Relaxed structures from a DFT study of Fe on Ga's site at the intrinsic stacking fault on (111) in GaAs (F-43m)

They can include metastable forms, forms that only their symmetry keeps from distorting, and reference structures, such as a clean host or a free molecule. Many lattices were held, and may come from another functional. Learned potentials proposed many of the starting structures, and made any amorphous part.

A periodic cell with the fault and a point defect at one site (96 As, 1 Fe and 95 Ga atoms, net moment 5 μB), relaxed in r2SCAN:
192
Lattice="12.0318 -6.9465 0 0 13.8931 0 0 0 26.2312" pbc="T T T"
As 6.016 -3.473 2.436
As 10.027 -3.473 2.437
As 0 0 2.439
As 4.011 0 2.438
As 8.022 0 2.436
As 2.006 3.474 2.439
As 6.016 3.474 2.437
As 10.027 3.473 2.436
As 0 6.947 2.437
As 4.011 6.947 2.437
As 8.022 6.947 2.437
As 2.006 10.42 2.436
Ga 8.022 -4.63 3.255
Ga 2.006 -1.157 3.255
Ga 6.018 -1.158 3.255
Ga 10.027 -1.158 3.255
Ga 0.001 2.316 3.255
Ga 4.011 2.316 3.255
Ga 8.022 2.316 3.255
Ga 2.006 5.791 3.255
Ga 6.017 5.789 3.255
Ga 10.026 5.788 3.255
Ga 0.001 9.263 3.255
Ga 4.011 9.263 3.255
As 8.021 -4.631 5.711
As 2.006 -1.158 5.711
As 6.017 -1.157 5.712
As 10.027 -1.157 5.712
As 0 2.316 5.712
As 4.011 2.316 5.712
As 8.022 2.316 5.711
As 2.006 5.79 5.712
As 6.016 5.79 5.712
As 10.026 5.789 5.712
As 0 9.262 5.712
As 4.011 9.262 5.712
Ga 10.027 -5.788 6.53
Ga 4.011 -2.315 6.53
Ga 8.022 -2.315 6.53
Ga 2.006 1.158 6.53
Ga 6.017 1.158 6.53
Ga 10.027 1.158 6.53
Ga 0.001 4.632 6.53
Ga 4.011 4.632 6.53
Ga 8.021 4.631 6.53
Ga 2.006 8.105 6.53
Ga 6.017 8.105 6.53
Ga 0.001 11.578 6.53
As 10.026 -5.788 8.985
As 4.01 -2.315 8.985
As 8.021 -2.315 8.985
As 2.005 1.158 8.984
As 6.016 1.158 8.985
As 10.026 1.158 8.985
As 0 4.632 8.985
As 4.01 4.632 8.985
As 8.021 4.631 8.985
As 2.005 8.105 8.985
As 6.016 8.105 8.985
As -0.001 11.578 8.985
Ga 6.016 -3.473 9.809
Ga 10.027 -3.473 9.809
Ga 0 0.001 9.808
Ga 4.01 0.001 9.809
Ga 8.021 0 9.81
Ga 2.005 3.474 9.809
Ga 6.016 3.474 9.809
Ga 10.026 3.474 9.809
Ga 0 6.947 9.809
Ga 4.011 6.947 9.81
Ga 8.021 6.947 9.809
Ga 2.005 10.421 9.809
As 6.015 -3.473 12.277
As 10.026 -3.473 12.277
As 0 0 12.276
As 4.01 0 12.276
As 8.02 0 12.277
As 2.005 3.473 12.276
As 6.015 3.473 12.276
As 10.026 3.473 12.277
As -0.001 6.947 12.277
As 4.01 6.947 12.277
As 8.021 6.947 12.277
As 2.005 10.42 12.277
Ga 10.026 -5.789 13.103
Ga 4.01 -2.315 13.103
Ga 8.02 -2.316 13.103
Ga 2.004 1.158 13.103
Ga 6.014 1.158 13.103
Ga 10.026 1.157 13.103
Ga -0.001 4.631 13.103
Ga 4.009 4.631 13.103
Ga 8.02 4.631 13.103
Ga 2.004 8.104 13.103
Ga 6.015 8.104 13.103
Ga -0.001 11.578 13.103
As 10.027 -5.789 15.571
As 4.011 -2.315 15.571
As 8.021 -2.316 15.571
As 2.006 1.158 15.571
As 6.016 1.158 15.571
As 10.027 1.158 15.57
As 0.001 4.631 15.571
As 4.01 4.631 15.571
As 8.021 4.631 15.57
As 2.005 8.104 15.571
As 6.016 8.104 15.57
As 0 11.578 15.571
Ga 6.016 -3.473 16.392
Ga 10.028 -3.474 16.39
Ga 0.001 0 16.394
Ga 4.011 0.001 16.393
Ga 8.021 0 16.391
Ga 2.006 3.473 16.393
Ga 6.016 3.473 16.391
Ga 10.027 3.473 16.391
Ga 0 6.947 16.392
Ga 4.011 6.947 16.391
Ga 8.022 6.947 16.39
Ga 2.006 10.421 16.39
As 6.016 -3.473 18.846
As 10.026 -3.473 18.845
As 0.002 -0.001 18.849
As 4.01 0 18.849
As 8.021 -0.001 18.845
As 2.006 3.471 18.849
As 6.018 3.473 18.846
As 10.027 3.473 18.845
As 0.001 6.946 18.846
As 4.011 6.946 18.845
As 8.022 6.946 18.845
As 2.006 10.418 18.845
Ga 8.021 -4.631 19.663
Ga 6.016 -1.158 19.665
Ga 10.027 -1.158 19.663
Ga -0.001 2.316 19.67
Ga 4.013 2.316 19.671
Ga 8.023 2.315 19.663
Ga 2.006 5.787 19.664
Ga 6.017 5.789 19.663
Ga 10.028 5.789 19.664
Ga 0.001 9.261 19.663
Ga 4.012 9.261 19.663
Ga 2.007 12.732 19.671
As 8.021 -4.63 22.119
As 6.015 -1.157 22.121
As 10.027 -1.158 22.119
As 2.006 -1.132 22.13
As 0.025 2.301 22.129
As 3.988 2.302 22.13
As 8.024 2.316 22.119
As 2.007 5.785 22.12
As 6.019 5.789 22.119
As 10.03 5.79 22.12
As 0.002 9.259 22.119
As 4.011 9.26 22.119
Ga 10.032 -5.785 22.935
Ga 8.021 -2.315 22.938
Fe 2.007 1.157 22.936
Ga 6.013 1.162 22.935
Ga 10.028 1.157 22.94
Ga 0 4.624 22.935
Ga 4.014 4.625 22.936
Ga 8.024 4.632 22.938
Ga 2.006 8.101 22.938
Ga 6.017 8.104 22.94
Ga 0.006 11.578 22.935
Ga 4.006 11.578 22.935
As 10.031 -5.789 25.393
As 4.01 -2.313 25.392
As 8.022 -2.315 25.394
As 2.006 1.158 25.363
As 6.013 1.158 25.392
As 10.027 1.157 25.395
As 0.002 4.628 25.392
As 4.01 4.628 25.393
As 8.022 4.631 25.394
As 2.006 8.104 25.394
As 6.017 8.104 25.395
As 0.002 11.58 25.392
Ga 6.016 -3.472 26.211
Ga 10.029 -3.474 26.211
Ga 0.008 0.003 26.213
Ga 4.005 0.004 26.211
Ga 8.02 0.001 26.211
Ga 2.006 3.466 26.212
Ga 6.016 3.473 26.212
Ga 10.029 3.475 26.211
Ga 0.002 6.944 26.212
Ga 4.011 6.945 26.211
Ga 8.025 6.947 26.211
Ga 2.007 10.421 26.211

A periodic cell with the fault and a point defect at one site (96 As, 1 Fe and 95 Ga atoms, net moment 5 μB), relaxed in r2SCAN:
192
Lattice="12.0318 -6.9465 0 0 13.8931 0 0 0 26.2312" pbc="T T T"
As 6.019 -3.472 2.438
As 10.029 -3.472 2.438
As 0.002 0.001 2.438
As 4.013 0.001 2.437
As 8.024 0.001 2.438
As 2.008 3.475 2.437
As 6.018 3.475 2.438
As 10.029 3.475 2.438
As 0.003 6.948 2.438
As 4.013 6.948 2.438
As 8.023 6.948 2.438
As 2.008 10.421 2.438
Ga 8.024 -4.63 3.256
Ga 2.008 -1.156 3.257
Ga 6.018 -1.156 3.256
Ga 10.03 -1.156 3.256
Ga 0.003 2.317 3.257
Ga 4.013 2.317 3.256
Ga 8.023 2.317 3.256
Ga 2.008 5.79 3.256
Ga 6.018 5.79 3.256
Ga 10.029 5.79 3.256
Ga 0.002 9.264 3.256
Ga 4.013 9.264 3.256
As 8.023 -4.631 5.713
As 2.007 -1.156 5.713
As 6.017 -1.158 5.713
As 10.028 -1.158 5.713
As 0.003 2.315 5.713
As 4.011 2.315 5.713
As 8.022 2.315 5.713
As 2.007 5.788 5.713
As 6.017 5.789 5.713
As 10.028 5.789 5.713
As 0.002 9.262 5.713
As 4.012 9.262 5.713
Ga 10.03 -5.788 6.531
Ga 4.012 -2.315 6.531
Ga 8.023 -2.315 6.53
Ga 2.007 1.158 6.537
Ga 6.016 1.158 6.531
Ga 10.028 1.158 6.53
Ga 0.002 4.63 6.531
Ga 4.012 4.63 6.531
Ga 8.023 4.631 6.53
Ga 2.007 8.104 6.53
Ga 6.018 8.104 6.531
Ga 0.003 11.579 6.531
As 10.026 -5.79 8.986
As 8.021 -2.317 8.985
As 2.005 1.157 8.991
As 6.016 1.157 8.987
As 10.026 1.157 8.985
As -0.001 4.629 8.986
As 4.011 4.629 8.987
As 8.021 4.63 8.985
As 2.005 8.103 8.985
As 6.016 8.102 8.985
As 0 11.576 8.987
As 4.01 11.575 8.987
Ga 10.026 -3.474 9.811
Ga 4.014 -0.004 9.818
Ga 8.021 -0.002 9.809
Ga 2.005 3.477 9.818
Ga 6.017 3.472 9.81
Ga 10.027 3.472 9.809
Ga 0 6.945 9.808
Ga 4.011 6.945 9.809
Ga 8.022 6.945 9.809
Ga 12.028 6.943 9.818
Ga 2.005 10.418 9.81
Ga 6.016 10.418 9.808
As 10.027 -3.477 12.277
As 0.021 0.01 12.285
As 3.986 0.011 12.286
As 8.021 -0.003 12.276
As 12.03 0 12.275
As 2.004 3.446 12.286
As 6.012 3.47 12.276
As 10.023 3.471 12.276
As 4.009 6.947 12.276
As 8.018 6.943 12.276
As 2.003 10.421 12.277
As 6.016 10.417 12.275
Ga 4.011 -2.313 13.1
Ga 8.021 -2.319 13.103
Fe 2.004 1.157 13.107
Ga 6.01 1.151 13.1
Ga 10.025 1.156 13.105
Ga 0.004 4.629 13.1
Ga 4.004 4.628 13.1
Ga 8.017 4.628 13.103
Ga 12.028 4.635 13.101
Ga 2.003 8.104 13.103
Ga 6.014 8.103 13.105
Ga 10.029 8.097 13.101
As 2.003 1.157 15.533
As 4.008 -2.314 15.568
As 8.02 -2.318 15.569
As 6.011 1.155 15.568
As 10.025 1.156 15.57
As 0.001 4.628 15.568
As 4.006 4.628 15.567
As 8.019 4.629 15.569
As 12.029 4.633 15.569
As 2.003 8.104 15.569
As 6.013 8.104 15.57
As 10.026 8.101 15.568
Ga 6.013 -3.473 16.39
Ga 10.027 -3.476 16.387
Ga 0.005 0.003 16.391
Ga 4.002 0.003 16.391
Ga 8.018 -0.002 16.389
Ga 2.003 3.465 16.391
Ga 6.012 3.471 16.387
Ga 10.025 3.473 16.389
Ga -0.001 6.944 16.39
Ga 4.008 6.944 16.389
Ga 8.02 6.945 16.389
Ga 2.003 10.421 16.387
As 6.014 -3.473 18.845
As 10.025 -3.474 18.843
As 4.008 0 18.846
As 8.02 0 18.844
As 12.03 -0.001 18.845
As 2.003 3.472 18.847
As 6.013 3.473 18.843
As 10.025 3.473 18.844
As 4.009 6.947 18.844
As 8.019 6.947 18.844
As 12.029 6.946 18.847
As 2.003 10.42 18.843
Ga 8.02 -4.631 19.662
Ga 12.03 -4.631 19.663
Ga 2.003 -1.158 19.663
Ga 6.015 -1.157 19.663
Ga 10.025 -1.158 19.662
Ga 4.009 2.316 19.663
Ga 8.019 2.316 19.662
Ga 2.004 5.789 19.663
Ga 6.014 5.788 19.662
Ga 10.024 5.788 19.663
Ga -0.001 9.262 19.662
Ga 4.009 9.262 19.662
As 8.022 -4.63 22.119
As 2.005 -1.157 22.12
As 6.016 -1.157 22.119
As 10.026 -1.157 22.119
As 0 2.317 22.12
As 4.01 2.317 22.12
As 8.021 2.316 22.119
As 2.005 5.79 22.12
As 6.016 5.79 22.119
As 10.026 5.79 22.12
As 0 9.263 22.119
As 4.01 9.263 22.119
Ga 10.027 -5.788 22.939
Ga 4.011 -2.314 22.938
Ga 8.021 -2.314 22.938
Ga 2.005 1.159 22.938
Ga 6.016 1.159 22.938
Ga 10.027 1.159 22.938
Ga 0 4.633 22.938
Ga 4.011 4.632 22.938
Ga 8.021 4.632 22.938
Ga 2.005 8.106 22.938
Ga 6.016 8.106 22.937
Ga 0 11.579 22.938
As 10.028 -5.787 25.395
As 4.012 -2.314 25.394
As 8.023 -2.314 25.394
As 2.007 1.159 25.394
As 6.018 1.159 25.394
As 10.028 1.16 25.394
As 0.002 4.633 25.394
As 4.012 4.633 25.394
As 8.023 4.633 25.394
As 2.007 8.106 25.394
As 6.018 8.106 25.394
As 0.002 11.579 25.395
Ga 6.018 -3.471 26.213
Ga 10.028 -3.471 26.213
Ga 0.002 0.002 26.213
Ga 4.013 0.002 26.213
Ga 8.023 0.002 26.213
Ga 2.007 3.475 26.213
Ga 6.018 3.475 26.213
Ga 10.028 3.475 26.213
Ga 0.002 6.949 26.213
Ga 4.013 6.949 26.213
Ga 8.023 6.948 26.213
Ga 2.007 10.422 26.213

A periodic cell with the fault and a point defect at one site (96 As, 1 Fe and 95 Ga atoms, net moment 5 μB), relaxed in r2SCAN:
192
Lattice="12.0318 -6.9465 0 0 13.8931 0 0 0 26.2312" pbc="T T T"
As 6.015 -3.472 2.438
As 10.027 -3.473 2.438
As 0 0.001 2.439
As 4.01 0 2.439
As 8.021 0.001 2.438
As 2.004 3.474 2.438
As 6.015 3.474 2.438
As 10.026 3.475 2.438
As 0 6.947 2.438
As 4.01 6.947 2.438
As 8.021 6.947 2.438
As 2.005 10.421 2.439
Ga 8.021 -4.63 3.256
Ga 2.004 -1.156 3.26
Ga 6.016 -1.157 3.256
Ga 10.026 -1.157 3.256
Ga 0 2.316 3.26
Ga 4.01 2.316 3.256
Ga 8.021 2.316 3.256
Ga 2.005 5.79 3.256
Ga 6.016 5.79 3.256
Ga 10.027 5.79 3.26
Ga 0 9.264 3.256
Ga 4.01 9.263 3.256
As 8.019 -4.63 5.713
As 2.003 -1.156 5.716
As 6.014 -1.157 5.713
As 10.026 -1.158 5.712
As -0.001 2.314 5.716
As 4.011 2.317 5.712
As 8.02 2.317 5.712
As 2.004 5.789 5.712
As 6.015 5.79 5.712
As 10.027 5.791 5.716
As -0.001 9.261 5.712
As 4.009 9.263 5.712
Ga 10.024 -5.787 6.54
Ga 4.008 -2.314 6.531
Ga 8.02 -2.314 6.53
Ga 2.007 1.16 6.539
Ga 6.016 1.159 6.53
Ga 10.025 1.158 6.53
Ga -0.001 4.63 6.531
Ga 4.011 4.632 6.53
Ga 8.021 4.633 6.531
Ga 2.005 8.104 6.53
Ga 6.015 8.106 6.53
Ga -0.001 11.576 6.539
As 4.007 -2.314 8.986
As 8.02 -2.315 8.984
As 1.98 1.144 8.997
As 6.016 1.159 8.984
As 10.026 1.157 8.984
As -0.001 4.628 8.985
As 4.011 4.632 8.984
As 8.023 4.633 8.986
As 12.03 4.661 8.996
As 2.004 8.103 8.984
As 6.015 8.106 8.984
As 10.054 8.087 8.997
Ga 6.013 -3.472 9.808
Ga 10.025 -3.481 9.806
Fe 0.003 -0.001 9.824
Ga 4.006 0.005 9.807
Ga 8.02 0 9.811
Ga 2.006 3.468 9.807
Ga 6.017 3.475 9.808
Ga 10.032 3.475 9.807
Ga -0.001 6.944 9.808
Ga 4.01 6.947 9.811
Ga 8.026 6.952 9.807
Ga 1.998 10.422 9.806
As 0 0 12.245
As 6.014 -3.474 12.275
As 10.025 -3.477 12.274
As 4.007 0.001 12.275
As 8.02 0 12.277
As 2.005 3.47 12.275
As 6.016 3.473 12.275
As 10.028 3.474 12.275
As -0.001 6.945 12.275
As 4.01 6.946 12.277
As 8.023 6.948 12.275
As 2.002 10.42 12.275
Ga 8.021 -2.318 13.101
Ga 12.031 -2.318 13.099
Ga 1.999 1.154 13.106
Ga 6.013 1.158 13.101
Ga 10.026 1.158 13.101
Ga 4.009 4.629 13.101
Ga 8.021 4.631 13.099
Ga 12.03 4.636 13.105
Ga 2.003 8.104 13.102
Ga 6.016 8.104 13.101
Ga 10.031 8.1 13.105
Ga 4.008 11.577 13.099
As 10.027 -5.79 15.573
As 4.011 -2.317 15.568
As 8.022 -2.317 15.569
As 2.006 1.157 15.573
As 6.016 1.157 15.569
As 10.027 1.157 15.569
As 0 4.63 15.568
As 4.011 4.63 15.569
As 8.021 4.63 15.568
As 2.006 8.103 15.569
As 6.017 8.103 15.569
As 0.001 11.577 15.573
Ga 6.017 -3.474 16.39
Ga 10.028 -3.473 16.39
Ga 0.001 -0.001 16.393
Ga 4.012 -0.002 16.39
Ga 8.022 -0.001 16.389
Ga 2.006 3.474 16.39
Ga 6.017 3.472 16.39
Ga 10.026 3.473 16.39
Ga 0.001 6.946 16.39
Ga 4.012 6.946 16.389
Ga 8.021 6.945 16.39
Ga 2.008 10.419 16.39
As 6.017 -3.474 18.845
As 10.028 -3.474 18.845
As 0.001 -0.001 18.847
As 4.012 -0.002 18.845
As 8.022 -0.001 18.844
As 2.007 3.472 18.845
As 6.017 3.472 18.845
As 10.028 3.472 18.845
As 0.001 6.945 18.845
As 4.012 6.945 18.844
As 8.022 6.945 18.845
As 2.007 10.419 18.845
Ga 8.023 -4.632 19.663
Ga 2.007 -1.159 19.664
Ga 6.018 -1.159 19.663
Ga 10.028 -1.158 19.663
Ga 0.002 2.315 19.664
Ga 4.012 2.314 19.663
Ga 8.022 2.314 19.663
Ga 2.007 5.788 19.663
Ga 6.017 5.788 19.663
Ga 10.028 5.788 19.664
Ga 0.002 9.261 19.663
Ga 4.013 9.261 19.663
As 8.023 -4.632 22.12
As 2.007 -1.158 22.12
As 6.018 -1.158 22.12
As 10.028 -1.158 22.12
As 0.002 2.315 22.12
As 4.012 2.315 22.119
As 8.023 2.315 22.12
As 2.007 5.789 22.12
As 6.018 5.788 22.12
As 10.028 5.788 22.12
As 0.002 9.262 22.12
As 4.012 9.261 22.12
Ga 10.029 -5.789 22.939
Ga 4.013 -2.316 22.939
Ga 8.023 -2.316 22.939
Ga 2.007 1.157 22.939
Ga 6.018 1.158 22.939
Ga 10.029 1.158 22.938
Ga 0.002 4.631 22.939
Ga 4.013 4.631 22.938
Ga 8.023 4.63 22.939
Ga 2.007 8.104 22.939
Ga 6.018 8.104 22.939
Ga 0.002 11.578 22.939
As 10.028 -5.789 25.395
As 4.012 -2.315 25.395
As 8.022 -2.316 25.395
As 2.006 1.158 25.395
As 6.017 1.158 25.395
As 10.028 1.158 25.395
As 0.001 4.631 25.395
As 4.012 4.631 25.395
As 8.022 4.631 25.395
As 2.006 8.105 25.395
As 6.017 8.104 25.395
As 0.001 11.578 25.395
Ga 6.017 -3.473 26.214
Ga 10.028 -3.473 26.213
Ga 0.001 0 26.214
Ga 4.012 0 26.213
Ga 8.023 0 26.213
Ga 2.007 3.473 26.213
Ga 6.017 3.474 26.213
Ga 10.028 3.474 26.213
Ga 0.001 6.947 26.213
Ga 4.012 6.947 26.213
Ga 8.023 6.947 26.213
Ga 2.007 10.42 26.214

A periodic cell with the fault and a point defect at one site (96 As, 1 Fe and 95 Ga atoms, net moment 5 μB), relaxed in r2SCAN:
192
Lattice="12.0318 -6.9465 0 0 13.8931 0 0 0 26.2312" pbc="T T T"
As 6.015 -3.473 2.438
As 10.026 -3.473 2.437
As -0.001 0 2.438
As 4.01 0 2.438
As 8.02 0 2.438
As 2.004 3.473 2.437
As 6.015 3.473 2.438
As 10.025 3.473 2.438
As -0.001 6.947 2.438
As 4.01 6.947 2.438
As 8.02 6.946 2.437
As 2.005 10.42 2.438
Ga 8.02 -4.631 3.256
Ga 2.005 -1.158 3.256
Ga 6.015 -1.158 3.256
Ga 10.026 -1.158 3.256
Ga -0.001 2.316 3.256
Ga 4.01 2.316 3.256
Ga 8.02 2.316 3.256
Ga 2.004 5.789 3.256
Ga 6.015 5.789 3.256
Ga 10.026 5.789 3.256
Ga -0.001 9.262 3.256
Ga 4.01 9.262 3.256
As 8.021 -4.631 5.712
As 2.005 -1.157 5.713
As 6.015 -1.157 5.713
As 10.026 -1.157 5.713
As 0 2.316 5.712
As 4.01 2.316 5.713
As 8.02 2.316 5.713
As 2.005 5.789 5.712
As 6.016 5.789 5.713
As 10.026 5.789 5.712
As 0 9.263 5.713
As 4.01 9.262 5.713
Ga 10.027 -5.788 6.531
Ga 4.01 -2.315 6.531
Ga 8.021 -2.315 6.531
Ga 2.005 1.159 6.531
Ga 6.015 1.158 6.531
Ga 10.026 1.159 6.531
Ga 0 4.632 6.531
Ga 4.01 4.632 6.531
Ga 8.021 4.632 6.531
Ga 2.005 8.105 6.531
Ga 6.016 8.105 6.531
Ga 0 11.579 6.531
As 10.028 -5.788 8.986
As 4.011 -2.315 8.986
As 8.022 -2.315 8.986
As 2.005 1.158 8.986
As 6.016 1.158 8.986
As 10.027 1.159 8.986
As 0.001 4.632 8.986
As 4.011 4.632 8.986
As 8.022 4.632 8.986
As 2.006 8.105 8.986
As 6.017 8.105 8.986
As 0.001 11.58 8.986
Ga 6.017 -3.472 9.809
Ga 10.027 -3.473 9.81
Ga 0.001 0.001 9.817
Ga 4.011 0.002 9.81
Ga 8.022 0.001 9.81
Ga 2.006 3.474 9.81
Ga 6.017 3.474 9.809
Ga 10.028 3.475 9.81
Ga 0.001 6.948 9.809
Ga 4.011 6.948 9.81
Ga 8.023 6.948 9.81
Ga 2.005 10.421 9.81
As 6.017 -3.473 12.276
As 10.028 -3.472 12.278
As 0.001 0.001 12.282
As 4.012 0 12.279
As 8.022 0.001 12.277
As 2.006 3.475 12.278
As 6.017 3.474 12.276
As 10.027 3.474 12.278
As 0.001 6.947 12.276
As 4.012 6.947 12.277
As 8.022 6.946 12.278
As 2.007 10.421 12.278
Ga 10.024 -5.786 13.11
Ga 4.012 -2.316 13.105
Ga 8.022 -2.315 13.103
Ga 2.009 1.16 13.112
Ga 6.017 1.158 13.103
Ga 10.028 1.158 13.103
Ga 0.001 4.633 13.105
Ga 4.012 4.631 13.103
Ga 8.021 4.631 13.105
Ga 2.006 8.105 13.103
Ga 6.017 8.105 13.103
Ga 0.001 11.574 13.111
As 10.046 -5.8 15.578
As 4.009 -2.314 15.571
As 8.02 -2.315 15.569
As 1.984 1.145 15.58
As 6.019 1.159 15.57
As 10.028 1.154 15.569
As 0.002 4.627 15.571
As 4.014 4.631 15.569
As 8.025 4.632 15.571
As 2.006 8.102 15.569
As 6.015 8.106 15.569
As 0.001 11.6 15.578
Ga 6.015 -3.472 16.392
Ga 10.025 -3.478 16.388
Ga 4.008 0.005 16.388
Ga 8.022 -0.001 16.392
Ga 2.01 3.467 16.388
Ga 6.02 3.474 16.391
Ga 10.033 3.472 16.388
Ga 0.002 6.943 16.391
Ga 4.012 6.946 16.392
Fe 12.029 6.945 16.382
Ga 8.025 6.951 16.388
Ga 2.001 10.42 16.388
As 6.017 -3.474 18.846
As 10.029 -3.477 18.844
As 0.001 -0.001 18.809
As 4.009 -0.001 18.844
As 8.022 -0.001 18.846
As 2.005 3.47 18.844
As 6.017 3.472 18.845
As 10.029 3.474 18.844
As 0.001 6.945 18.845
As 4.012 6.945 18.846
As 8.025 6.945 18.843
As 2.005 10.421 18.844
Ga 8.023 -4.633 19.662
Ga 1.999 -1.154 19.662
Ga 6.016 -1.158 19.662
Ga 10.028 -1.161 19.662
Ga 0.002 2.306 19.662
Ga 4.011 2.314 19.662
Ga 8.024 2.316 19.662
Ga 2.006 5.786 19.662
Ga 6.019 5.788 19.662
Ga 10.036 5.792 19.661
Ga 0.001 9.262 19.662
Ga 4.011 9.262 19.662
As 8.022 -4.632 22.119
As 2.006 -1.159 22.12
As 6.016 -1.159 22.119
As 10.027 -1.159 22.119
As 0.001 2.314 22.12
As 4.011 2.314 22.119
As 8.022 2.314 22.119
As 2.006 5.787 22.119
As 6.017 5.788 22.119
As 10.028 5.788 22.12
As 0.001 9.261 22.119
As 4.011 9.26 22.119
Ga 10.028 -5.79 22.938
Ga 4.012 -2.317 22.937
Ga 8.022 -2.317 22.938
Ga 2.006 1.156 22.938
Ga 6.017 1.157 22.938
Ga 10.028 1.157 22.938
Ga 0.001 4.631 22.937
Ga 4.012 4.63 22.938
Ga 8.022 4.63 22.937
Ga 2.006 8.103 22.938
Ga 6.017 8.104 22.937
Ga 0.001 11.577 22.938
As 10.026 -5.79 25.394
As 4.01 -2.316 25.394
As 8.02 -2.316 25.394
As 2.005 1.157 25.395
As 6.016 1.157 25.394
As 10.026 1.157 25.394
As 0 4.63 25.394
As 4.011 4.631 25.394
As 8.021 4.63 25.393
As 2.005 8.103 25.394
As 6.015 8.104 25.394
As 0 11.577 25.395
Ga 6.015 -3.474 26.213
Ga 10.026 -3.474 26.212
Ga 0 -0.001 26.213
Ga 4.011 -0.001 26.213
Ga 8.021 -0.001 26.213
Ga 2.005 3.473 26.212
Ga 6.016 3.473 26.213
Ga 10.026 3.472 26.212
Ga 0 6.946 26.213
Ga 4.011 6.946 26.213
Ga 8.021 6.946 26.212
Ga 2.005 10.419 26.213
